Relaxed crystal structures

RbGdRuH6 (F-43m), relaxed in r2SCAN:
{"group": "F-43m", "cell": {"a": 7.509}, "sites": [["Ru", "4a", 0, 0, 0], ["Gd", "4c", 0.25, 0.25, 0.25], ["Rb", "4d", 0.75, 0.75, 0.75], ["H", "24f", 0.2286, 0, 0]]}

GdY3RuI5 (P1), relaxed in r2SCAN:
{"group": "P1", "cell": {"a": 13.057, "b": 11.588, "c": 13.004, "alpha": 104.24, "beta": 59.79, "gamma": 124.21}, "sites": [["Gd", "1a", 0.9764, 0.0353, 0.364], ["Gd", "1a", 0.5464, 0.8105, 0.1346], ["Gd", "1a", 0.9907, 0.6057, 0.9156], ["Gd", "1a", 0.4221, 0.2555, 0.6926], ["Y", "1a", 0.0416, 0.3496, 0.2669], ["Y", "1a", 0.6955, 0.0356, 0.3638], ["Y", "1a", 0.762, 0.9165, 0.8122], ["Y", "1a", 0.6995, 0.6048, 0.916], ["Y", "1a", 0.1292, 0.8094, 0.135], ["Y", "1a", 0.3437, 0.9167, 0.8117], ["Y", "1a", 0.1427, 0.256, 0.6936], ["Y", "1a", 0.2705, 0.4535, 0.9138], ["Y", "1a", 0.0653, 0.9137, 0.782], ["Y", "1a", 0.2209, 0.1465, 0.0314], ["Y", "1a", 0.8989, 0.1473, 0.0314], ["Y", "1a", 0.82, 0.7952, 0.1557], ["Ru", "1a", 0.9466, 0.087, 0.1962], ["Ru", "1a", 0.8061, 0.8686, 0.97], ["Ru", "1a", 0.0939, 0.8696, 0.9699], ["Ru", "1a", 0.1668, 0.1907, 0.8605], ["I", "1a", 0.2874, 0.0999, 0.2198], ["I", "1a", 0.8425, 0.7058, 0.3575], ["I", "1a", 0.8534, 0.2356, 0.8402], ["I", "1a", 0.025, 0.9668, 0.5724], ["I", "1a", 0.3778, 0.4781, 0.0979], ["I", "1a", 0.0041, 0.4787, 0.0983], ["I", "1a", 0.6767, 0.4605, 0.1053], ["I", "1a", 0.9495, 0.5961, 0.6937], ["I", "1a", 0.5082, 0.7085, 0.3593], ["I", "1a", 0.5979, 0.1048, 0.221], ["I", "1a", 0.5442, 0.2352, 0.8428], ["I", "1a", 0.369, 0.963, 0.5712], ["I", "1a", 0.1046, 0.3331, 0.4622], ["I", "1a", 0.5999, 0.593, 0.7319], ["I", "1a", 0.2642, 0.5923, 0.7305], ["I", "1a", 0.7648, 0.3299, 0.4624], ["I", "1a", 0.6807, 0.9616, 0.5977], ["I", "1a", 0.4282, 0.3453, 0.4854], ["I", "1a", 0.4371, 0.8316, 0.9573], ["I", "1a", 0.1978, 0.6992, 0.2992]]}

La3GdRuI5 (P1), relaxed in r2SCAN:
{"group": "P1", "cell": {"a": 13.46, "b": 12.027, "c": 13.38, "alpha": 103.95, "beta": 60.08, "gamma": 123.99}, "sites": [["Gd", "1a", 0.9764, 0.0353, 0.364], ["Gd", "1a", 0.5247, 0.7925, 0.1254], ["Gd", "1a", 0.9709, 0.5717, 0.8991], ["Gd", "1a", 0.4344, 0.2637, 0.669], ["La", "1a", 0.045, 0.3672, 0.2593], ["La", "1a", 0.694, 0.0386, 0.3607], ["La", "1a", 0.7517, 0.8992, 0.7941], ["La", "1a", 0.6915, 0.5752, 0.8972], ["La", "1a", 0.126, 0.7958, 0.1184], ["La", "1a", 0.3462, 0.9017, 0.7929], ["La", "1a", 0.1507, 0.2602, 0.6698], ["La", "1a", 0.272, 0.4676, 0.9034], ["La", "1a", 0.0667, 0.9069, 0.7834], ["La", "1a", 0.1911, 0.1428, 0.016], ["La", "1a", 0.8879, 0.1353, 0.0206], ["La", "1a", 0.8323, 0.8077, 0.1208], ["Ru", "1a", 0.9212, 0.0928, 0.2163], ["Ru", "1a", 0.7786, 0.8523, 0.9426], ["Ru", "1a", 0.1102, 0.8486, 0.952], ["Ru", "1a", 0.1767, 0.2103, 0.8235], ["I", "1a", 0.2713, 0.0983, 0.2057], ["I", "1a", 0.8423, 0.7202, 0.3435], ["I", "1a", 0.8463, 0.2298, 0.8304], ["I", "1a", 0.0314, 0.9605, 0.5576], ["I", "1a", 0.3724, 0.4712, 0.092], ["I", "1a", -0.0143, 0.4649, 0.0895], ["I", "1a", 0.6767, 0.4603, 0.1008], ["I", "1a", 0.962, 0.5959, 0.6749], ["I", "1a", 0.5108, 0.709, 0.3351], ["I", "1a", 0.5804, 0.0788, 0.2077], ["I", "1a", 0.5276, 0.2295, 0.8315], ["I", "1a", 0.3713, 0.9749, 0.5588], ["I", "1a", 0.1005, 0.322, 0.4564], ["I", "1a", 0.6003, 0.5838, 0.7071], ["I", "1a", 0.2568, 0.5866, 0.711], ["I", "1a", 0.7585, 0.3353, 0.4633], ["I", "1a", 0.6886, 0.9585, 0.5865], ["I", "1a", 0.4444, 0.3437, 0.4641], ["I", "1a", 0.4321, 0.8253, 0.9506], ["I", "1a", 0.2055, 0.7062, 0.2876]]}

Ba2GdRuO5N (I4mm), relaxed in r2SCAN:
{"group": "I4mm", "cell": {"a": 5.994, "c": 8.414}, "sites": [["Ru", "2a", 0, 0, 0.02], ["N", "2a", 0, 0, 0.2188], ["Gd", "2a", 0, 0, 0.5228], ["O", "2a", 0, 0, 0.7771], ["O", "8c", 0.2371, 0.2371, 0.9937], ["Ba", "4b", 0, 0.5, 0.2739]]}

La2GdScRuI5 (P1), relaxed in r2SCAN:
{"group": "P1", "cell": {"a": 13.323, "b": 11.769, "c": 13.139, "alpha": 103.91, "beta": 59.65, "gamma": 124.5}, "sites": [["Gd", "1a", 0.9764, 0.0353, 0.364], ["Gd", "1a", 0.5365, 0.7984, 0.1349], ["Gd", "1a", 0.9739, 0.5904, 0.9147], ["Gd", "1a", 0.3907, 0.2311, 0.7147], ["La", "1a", 0.0387, 0.3557, 0.2712], ["La", "1a", 0.6816, 0.0316, 0.3667], ["La", "1a", 0.7506, 0.9018, 0.8023], ["La", "1a", 0.6969, 0.5825, 0.9102], ["La", "1a", 0.1214, 0.7973, 0.1416], ["La", "1a", 0.3422, 0.9035, 0.8039], ["La", "1a", 0.122, 0.2319, 0.7023], ["La", "1a", 0.2481, 0.4309, 0.9278], ["Sc", "1a", 0.0593, 0.904, 0.7873], ["Sc", "1a", 0.211, 0.1391, 0.0343], ["Sc", "1a", 0.8825, 0.1348, 0.0302], ["Sc", "1a", 0.9006, 0.8899, 0.0812], ["Ru", "1a", 0.9644, 0.1301, 0.1936], ["Ru", "1a", 0.8035, 0.8801, 0.941], ["Ru", "1a", 0.1283, 0.8798, 0.945], ["Ru", "1a", 0.1191, 0.1406, 0.8946], ["I", "1a", 0.2816, 0.1064, 0.2161], ["I", "1a", 0.8318, 0.7185, 0.3535], ["I", "1a", 0.836, 0.2322, 0.8612], ["I", "1a", 0.0296, 0.947, 0.5646], ["I", "1a", 0.3707, 0.4646, 0.1076], ["I", "1a", -0.0242, 0.4582, 0.1048], ["I", "1a", 0.6835, 0.4804, 0.1193], ["I", "1a", 0.9676, 0.6066, 0.6838], ["I", "1a", 0.511, 0.7051, 0.3475], ["I", "1a", 0.5924, 0.0932, 0.2065], ["I", "1a", 0.5234, 0.2299, 0.859], ["I", "1a", 0.346, 0.96, 0.5709], ["I", "1a", 0.0905, 0.3143, 0.4765], ["I", "1a", 0.5852, 0.5704, 0.7265], ["I", "1a", 0.2462, 0.5739, 0.7315], ["I", "1a", 0.7455, 0.3237, 0.4797], ["I", "1a", 0.6792, 0.9539, 0.5959], ["I", "1a", 0.4236, 0.3326, 0.4956], ["I", "1a", 0.4232, 0.8124, 0.9642], ["I", "1a", 0.2045, 0.7035, 0.3047]]}

Na3La9Gd4Ru4I20 (P1), relaxed in r2SCAN:
{"group": "P1", "cell": {"a": 13.514, "b": 11.921, "c": 13.459, "alpha": 104.74, "beta": 59.64, "gamma": 124.76}, "sites": [["Gd", "1a", 0.9764, 0.0353, 0.364], ["Gd", "1a", 0.5289, 0.7955, 0.0978], ["Gd", "1a", 1.0021, 0.5907, 0.8823], ["Gd", "1a", 0.4298, 0.2674, 0.6571], ["La", "1a", 0.0412, 0.3575, 0.2479], ["La", "1a", 0.6955, 0.0433, 0.3449], ["Na", "1a", 0.7453, 0.9079, 0.757], ["La", "1a", 0.6888, 0.5971, 0.8803], ["La", "1a", 0.1399, 0.802, 0.0942], ["Na", "1a", 0.3883, 0.9138, 0.7564], ["La", "1a", 0.1511, 0.2624, 0.6598], ["Na", "1a", 0.3088, 0.5083, 0.8665], ["La", "1a", 0.0628, 0.9121, 0.7656], ["La", "1a", 0.1904, 0.1266, -0.001], ["La", "1a", 0.9065, 0.1311, -0.0187], ["La", "1a", 0.8245, 0.8039, 0.1206], ["Ru", "1a", 0.9283, 0.1098, 0.2069], ["Ru", "1a", 0.7742, 0.8254, 0.9399], ["Ru", "1a", 0.0985, 0.8408, 0.956], ["Ru", "1a", 0.1723, 0.2024, 0.8007], ["I", "1a", 0.2733, 0.1065, 0.191], ["I", "1a", 0.8509, 0.7212, 0.3291], ["I", "1a", 0.8583, 0.2451, 0.8167], ["I", "1a", 0.0286, 0.9606, 0.5449], ["I", "1a", 0.3654, 0.4696, 0.0659], ["I", "1a", 1.0072, 0.4684, 0.0626], ["I", "1a", 0.6957, 0.467, 0.0656], ["I", "1a", 0.9589, 0.5913, 0.6756], ["I", "1a", 0.5032, 0.7128, 0.3184], ["I", "1a", 0.5997, 0.0869, 0.1788], ["I", "1a", 0.5216, 0.2374, 0.817], ["I", "1a", 0.3768, 0.9814, 0.5506], ["I", "1a", 0.1084, 0.3311, 0.4412], ["I", "1a", 0.6068, 0.5863, 0.6832], ["I", "1a", 0.2664, 0.5975, 0.6946], ["I", "1a", 0.7671, 0.3444, 0.4432], ["I", "1a", 0.6939, 0.965, 0.5653], ["I", "1a", 0.4456, 0.3476, 0.4502], ["I", "1a", 0.4444, 0.8338, 0.9307], ["I", "1a", 0.2061, 0.7046, 0.2712]]}

CaGd4Y11Ru4I20 (P1), relaxed in r2SCAN:
{"group": "P1", "cell": {"a": 13.063, "b": 11.599, "c": 13.037, "alpha": 104.25, "beta": 59.8, "gamma": 124.21}, "sites": [["Gd", "1a", 0.9764, 0.0353, 0.364], ["Gd", "1a", 0.5485, 0.8088, 0.1306], ["Gd", "1a", 0.9893, 0.5995, 0.9127], ["Gd", "1a", 0.4163, 0.2535, 0.6933], ["Y", "1a", 0.0417, 0.3514, 0.2667], ["Y", "1a", 0.6946, 0.0358, 0.3641], ["Y", "1a", 0.7606, 0.9114, 0.8085], ["Y", "1a", 0.6959, 0.5978, 0.9124], ["Y", "1a", 0.1289, 0.8074, 0.1324], ["Y", "1a", 0.3419, 0.9114, 0.8091], ["Y", "1a", 0.1448, 0.2556, 0.6913], ["Ca", "1a", 0.2816, 0.473, 0.9087], ["Y", "1a", 0.0612, 0.9044, 0.7779], ["Y", "1a", 0.2115, 0.1427, 0.0297], ["Y", "1a", 0.9072, 0.1446, 0.0277], ["Y", "1a", 0.8249, 0.7981, 0.1495], ["Ru", "1a", 0.9442, 0.0876, 0.2005], ["Ru", "1a", 0.8042, 0.8628, 0.9651], ["Ru", "1a", 0.0936, 0.864, 0.965], ["Ru", "1a", 0.1682, 0.1837, 0.8507], ["I", "1a", 0.2867, 0.0987, 0.215], ["I", "1a", 0.8433, 0.7061, 0.3533], ["I", "1a", 0.8541, 0.2313, 0.8397], ["I", "1a", 0.0262, 0.9668, 0.5701], ["I", "1a", 0.3771, 0.4771, 0.0971], ["I", "1a", 0.003, 0.4773, 0.0976], ["I", "1a", 0.6765, 0.4592, 0.1026], ["I", "1a", 0.9453, 0.5872, 0.6927], ["I", "1a", 0.5115, 0.7096, 0.3547], ["I", "1a", 0.6019, 0.1031, 0.2161], ["I", "1a", 0.5375, 0.2305, 0.8429], ["I", "1a", 0.3687, 0.9632, 0.5703], ["I", "1a", 0.105, 0.3332, 0.4604], ["I", "1a", 0.6086, 0.5947, 0.7242], ["I", "1a", 0.2637, 0.5951, 0.7227], ["I", "1a", 0.7653, 0.3297, 0.4609], ["I", "1a", 0.6805, 0.9608, 0.5963], ["I", "1a", 0.4291, 0.3459, 0.4839], ["I", "1a", 0.4391, 0.834, 0.9549], ["I", "1a", 0.1996, 0.7008, 0.2962]]}

GdY3RuI5 (Aem2), relaxed in r2SCAN:
{"group": "Aem2", "cell": {"a": 18.322, "b": 17.507, "c": 17.502}, "sites": [["Gd", "4c", 0.3303, 0.25, 0.878], ["Gd", "8d", 0.3257, 0.4703, 0.099], ["Gd", "4c", 0.029, 0.25, 0.8808], ["Y", "8d", 0.1661, 0.3716, -0.0059], ["Y", "4c", 0.3344, 0.25, 0.1162], ["Y", "8d", 0.3257, 0.47, 0.8919], ["Y", "8d", 0.1749, 0.3526, 0.2124], ["Y", "8d", 0.1732, 0.3533, 0.775], ["Y", "8d", 0.4693, 0.3635, -0.0048], ["Y", "4c", 0.0322, 0.25, 0.1069], ["Ru", "8d", 0.3222, 0.3596, -0.0031], ["Ru", "4c", 0.179, 0.25, 0.1002], ["Ru", "4c", 0.1745, 0.25, 0.8869], ["I", "8d", 0.1595, 0.5107, 0.1272], ["I", "8d", 0.161, 0.511, 0.8619], ["I", "8d", 0.339, 0.3811, 0.2568], ["I", "8d", 0.3381, 0.382, 0.7354], ["I", "8d", 0.9901, 0.3821, -0.0044], ["I", "4c", 0.5104, 0.25, 0.1262], ["I", "4c", 0.5089, 0.25, 0.8647], ["I", "8d", 0.3407, 0.6157, -0.0061], ["I", "4c", 0.1617, 0.25, 0.3577], ["I", "4c", 0.1595, 0.25, 0.6301], ["I", "4b", 0.5, 0, 0.1167], ["I", "4b", 0.5, 0, 0.8733], ["I", "8d", 0.0008, 0.3719, 0.243]]}

GdY3RuCl5 (P1), relaxed in r2SCAN+U:
{"group": "P1", "cell": {"a": 12.025, "b": 10.65, "c": 11.924, "alpha": 103.75, "beta": 59.69, "gamma": 124.28}, "sites": [["Gd", "1a", 0.9764, 0.0353, 0.364], ["Gd", "1a", 0.5261, 0.8128, 0.1336], ["Gd", "1a", 0.9878, 0.5914, 0.8949], ["Gd", "1a", 0.4559, 0.2905, 0.6554], ["Y", "1a", 0.0445, 0.3691, 0.2629], ["Y", "1a", 0.678, 0.0378, 0.3638], ["Y", "1a", 0.7566, 0.9308, 0.7874], ["Y", "1a", 0.6882, 0.5926, 0.896], ["Y", "1a", 0.1311, 0.8093, 0.1327], ["Y", "1a", 0.3672, 0.93, 0.7871], ["Y", "1a", 0.1585, 0.2896, 0.6571], ["Y", "1a", 0.2852, 0.4892, 0.899], ["Y", "1a", 0.0776, 0.9183, 0.7423], ["Y", "1a", 0.2502, 0.1739, 0.0197], ["Y", "1a", 0.8879, 0.1754, 0.0201], ["Y", "1a", 0.7908, 0.7658, 0.1643], ["Ru", "1a", 0.9467, 0.0867, 0.1757], ["Ru", "1a", 0.8093, 0.8787, 0.958], ["Ru", "1a", 0.0918, 0.8785, 0.9579], ["Ru", "1a", 0.1721, 0.2054, 0.8432], ["Cl", "1a", 0.2728, 0.0883, 0.2177], ["Cl", "1a", 0.8584, 0.7202, 0.3506], ["Cl", "1a", 0.868, 0.2481, 0.8071], ["Cl", "1a", 0.0248, 0.9975, 0.564], ["Cl", "1a", 0.3815, 0.4972, 0.0815], ["Cl", "1a", 0.015, 0.4976, 0.083], ["Cl", "1a", 0.6795, 0.4529, 0.0683], ["Cl", "1a", 0.94, 0.5975, 0.6901], ["Cl", "1a", 0.4953, 0.7267, 0.3541], ["Cl", "1a", 0.5855, 0.0974, 0.2212], ["Cl", "1a", 0.5536, 0.2494, 0.8121], ["Cl", "1a", 0.3919, 0.9948, 0.5618], ["Cl", "1a", 0.1027, 0.3319, 0.4444], ["Cl", "1a", 0.6002, 0.6114, 0.725], ["Cl", "1a", 0.2692, 0.6101, 0.7224], ["Cl", "1a", 0.7679, 0.3291, 0.4443], ["Cl", "1a", 0.6796, 0.9691, 0.5872], ["Cl", "1a", 0.4394, 0.377, 0.4712], ["Cl", "1a", 0.4371, 0.8355, 0.9409], ["Cl", "1a", 0.1992, 0.6957, 0.2711]]}

GdLuY2RuBr5 (P1), relaxed in r2SCAN+U:
{"group": "P1", "cell": {"a": 12.376, "b": 10.96, "c": 12.257, "alpha": 104.18, "beta": 59.64, "gamma": 124.32}, "sites": [["Gd", "1a", 0.9764, 0.0353, 0.364], ["Gd", "1a", 0.5337, 0.8119, 0.1368], ["Gd", "1a", 0.9851, 0.5958, 0.9049], ["Gd", "1a", 0.4374, 0.2706, 0.6736], ["Y", "1a", 0.0437, 0.3615, 0.2628], ["Y", "1a", 0.6844, 0.0367, 0.3636], ["Y", "1a", 0.7587, 0.924, 0.7979], ["Y", "1a", 0.6922, 0.5964, 0.9063], ["Y", "1a", 0.1276, 0.8097, 0.1358], ["Y", "1a", 0.3555, 0.9237, 0.7976], ["Y", "1a", 0.1473, 0.2703, 0.6748], ["Y", "1a", 0.2728, 0.4696, 0.9118], ["Lu", "1a", 0.0682, 0.9146, 0.7642], ["Lu", "1a", 0.2341, 0.1594, 0.0254], ["Lu", "1a", 0.8905, 0.1602, 0.0254], ["Lu", "1a", 0.8067, 0.7837, 0.1581], ["Ru", "1a", 0.9476, 0.0859, 0.1798], ["Ru", "1a", 0.8101, 0.8769, 0.9644], ["Ru", "1a", 0.0904, 0.8772, 0.9639], ["Ru", "1a", 0.162, 0.1914, 0.8565], ["Br", "1a", 0.2831, 0.0985, 0.2159], ["Br", "1a", 0.8435, 0.7107, 0.3544], ["Br", "1a", 0.8571, 0.2435, 0.8266], ["Br", "1a", 0.0249, 0.9771, 0.5653], ["Br", "1a", 0.3803, 0.4856, 0.0928], ["Br", "1a", 0.0011, 0.4864, 0.0935], ["Br", "1a", 0.6755, 0.4594, 0.0926], ["Br", "1a", 0.9471, 0.6004, 0.6878], ["Br", "1a", 0.5035, 0.7149, 0.3568], ["Br", "1a", 0.5929, 0.1055, 0.2184], ["Br", "1a", 0.548, 0.2445, 0.831], ["Br", "1a", 0.3767, 0.9746, 0.5634], ["Br", "1a", 0.1022, 0.3328, 0.4552], ["Br", "1a", 0.5971, 0.6003, 0.7289], ["Br", "1a", 0.2643, 0.5992, 0.7268], ["Br", "1a", 0.7638, 0.33, 0.4546], ["Br", "1a", 0.6784, 0.9655, 0.5939], ["Br", "1a", 0.43, 0.3549, 0.4771], ["Br", "1a", 0.4347, 0.8325, 0.9502], ["Br", "1a", 0.1964, 0.6982, 0.2869]]}

GdLuY2RuBr5 (P1), relaxed in r2SCAN:
{"group": "P1", "cell": {"a": 12.362, "b": 10.957, "c": 12.262, "alpha": 104.14, "beta": 59.68, "gamma": 124.28}, "sites": [["Gd", "1a", 0.9764, 0.0353, 0.364], ["Gd", "1a", 0.5348, 0.8134, 0.1375], ["Gd", "1a", 0.9855, 0.5976, 0.9067], ["Gd", "1a", 0.4361, 0.2692, 0.6756], ["Y", "1a", 0.0426, 0.3613, 0.2658], ["Y", "1a", 0.685, 0.0367, 0.3638], ["Y", "1a", 0.759, 0.9244, 0.7995], ["Y", "1a", 0.6929, 0.5981, 0.9079], ["Y", "1a", 0.1283, 0.8112, 0.1366], ["Y", "1a", 0.355, 0.9242, 0.7991], ["Y", "1a", 0.1461, 0.269, 0.6769], ["Y", "1a", 0.2727, 0.4682, 0.9116], ["Lu", "1a", 0.069, 0.9141, 0.7631], ["Lu", "1a", 0.2361, 0.1612, 0.0269], ["Lu", "1a", 0.8899, 0.1622, 0.027], ["Lu", "1a", 0.8056, 0.7828, 0.1603], ["Ru", "1a", 0.9487, 0.0867, 0.1793], ["Ru", "1a", 0.8121, 0.8787, 0.9655], ["Ru", "1a", 0.0901, 0.8789, 0.965], ["Ru", "1a", 0.1609, 0.1901, 0.8587], ["Br", "1a", 0.2835, 0.0993, 0.2175], ["Br", "1a", 0.8443, 0.7108, 0.3549], ["Br", "1a", 0.8566, 0.2429, 0.8271], ["Br", "1a", 0.0241, 0.9768, 0.5666], ["Br", "1a", 0.3794, 0.4874, 0.0935], ["Br", "1a", 0.004, 0.4881, 0.0941], ["Br", "1a", 0.6754, 0.4595, 0.0937], ["Br", "1a", 0.9463, 0.5996, 0.6897], ["Br", "1a", 0.5031, 0.7149, 0.3573], ["Br", "1a", 0.5926, 0.1062, 0.2198], ["Br", "1a", 0.5483, 0.2438, 0.8315], ["Br", "1a", 0.3763, 0.9742, 0.5648], ["Br", "1a", 0.1019, 0.3325, 0.4558], ["Br", "1a", 0.5965, 0.6, 0.7308], ["Br", "1a", 0.2638, 0.5989, 0.7287], ["Br", "1a", 0.7641, 0.3298, 0.4554], ["Br", "1a", 0.6791, 0.9652, 0.5926], ["Br", "1a", 0.4294, 0.355, 0.4795], ["Br", "1a", 0.436, 0.8351, 0.9512], ["Br", "1a", 0.1969, 0.6992, 0.288]]}

GdLuY2RuBr5 (P42/nnm), relaxed in r2SCAN:
{"group": "P4_2/nnm", "origin": 1, "cell": {"a": 11.764, "c": 17.12}, "sites": [["Ru", "8m", 0.1034, 0.1034, 0.0703], ["Lu", "8m", 0.1276, 0.1276, 0.9108], ["Gd", "8m", 0.1123, 0.1123, 0.2277], ["Y", "16n", 0.3308, 0.1167, 0.0765], ["Br", "16n", 0.3986, 0.1244, 0.9116], ["Br", "8m", 0.1314, 0.1314, 0.7361], ["Br", "8m", 0.3603, 0.3603, 0.0879], ["Br", "8l", 0.6305, 0.1305, 0.75]]}

GdLuY2RuBr5 (P1), relaxed in r2SCAN:
{"group": "P1", "cell": {"a": 7.856, "b": 8.799, "c": 9.194, "alpha": 75.53, "beta": 77.64, "gamma": 90}, "sites": [["Gd", "1a", 0, 0, 0], ["Gd", "1a", 0.4688, 0.9988, 0.9989], ["Lu", "1a", 0.1643, 0.1698, 0.2795], ["Lu", "1a", 0.6624, 0.1063, 0.2831], ["Y", "1a", 0.16, 0.6577, 0.2924], ["Y", "1a", 0.3271, 0.8418, 0.5716], ["Y", "1a", 0.6621, 0.7142, 0.2867], ["Y", "1a", 0.8532, 0.8438, 0.5721], ["Ru", "1a", 0.3713, 0.9175, 0.2828], ["Ru", "1a", 0.9542, 0.9181, 0.284], ["Br", "1a", 0.0732, 0.5792, 0.6331], ["Br", "1a", 0.076, 0.0819, 0.6343], ["Br", "1a", 0.2481, 0.2745, 0.9489], ["Br", "1a", 0.2491, 0.7515, 0.9359], ["Br", "1a", 0.4208, 0.4104, 0.2933], ["Br", "1a", 0.5765, 0.0667, 0.6226], ["Br", "1a", 0.5787, 0.6019, 0.6228], ["Br", "1a", 0.7437, 0.246, 0.9581], ["Br", "1a", 0.749, 0.7703, 0.943], ["Br", "1a", 0.9002, 0.4106, 0.2926]]}

GdY3RuI5 (P42/nnm), relaxed in r2SCAN:
{"group": "P4_2/nnm", "origin": 1, "cell": {"a": 12.384, "c": 18.306}, "sites": [["Ru", "8m", 0.1082, 0.1082, 0.0728], ["Gd", "8m", 0.1212, 0.1212, 0.9162], ["Y", "8m", 0.1136, 0.1136, 0.2195], ["Y", "16n", 0.3224, 0.1163, 0.0759], ["I", "16n", 0.3943, 0.1277, 0.9112], ["I", "8m", 0.13, 0.13, 0.7381], ["I", "8m", 0.3642, 0.3642, 0.0898], ["I", "8l", 0.6285, 0.1285, 0.75]]}

GdY3RuI5 (P1), relaxed in r2SCAN:
{"group": "P1", "cell": {"a": 8.231, "b": 9.235, "c": 9.784, "alpha": 76.49, "beta": 77.84, "gamma": 90.02}, "sites": [["Gd", "1a", 0, 0.996, 0.015], ["Gd", "1a", 0.4705, 0.9946, 0.015], ["Y", "1a", 0.1686, 0.1679, 0.283], ["Y", "1a", 0.6675, 0.1146, 0.284], ["Y", "1a", 0.1667, 0.6837, 0.2861], ["Y", "1a", 0.337, 0.8553, 0.5537], ["Y", "1a", 0.668, 0.7372, 0.284], ["Y", "1a", 0.8634, 0.857, 0.5535], ["Ru", "1a", 0.3812, 0.926, 0.282], ["Ru", "1a", 0.9553, 0.9266, 0.2822], ["I", "1a", 0.0803, 0.584, 0.6266], ["I", "1a", 0.0813, 0.0927, 0.6338], ["I", "1a", 0.2542, 0.2751, 0.9451], ["I", "1a", 0.2538, 0.7504, 0.9371], ["I", "1a", 0.4276, 0.4246, 0.2899], ["I", "1a", 0.5817, 0.0797, 0.6252], ["I", "1a", 0.5853, 0.6037, 0.6178], ["I", "1a", 0.75, 0.253, 0.9525], ["I", "1a", 0.7532, 0.7657, 0.9451], ["I", "1a", 0.9052, 0.4242, 0.2893]]}
